Relaxed crystal structures

Sr4PI5 (C2/m), relaxed in r2SCAN:
{"group": "C2/m", "cell": {"a": 20.278, "b": 4.629, "c": 9.166, "beta": 104.25}, "sites": [["Sr", "4i", 0.1542, 0, 0.0896], ["Sr", "4i", 0.4988, 0, 0.7751], ["P", "2a", 0, 0, 0], ["I", "2c", 0, 0, 0.5], ["I", "4i", 0.3299, 0, 0.162], ["I", "4i", 0.3316, 0, 0.6555]]}
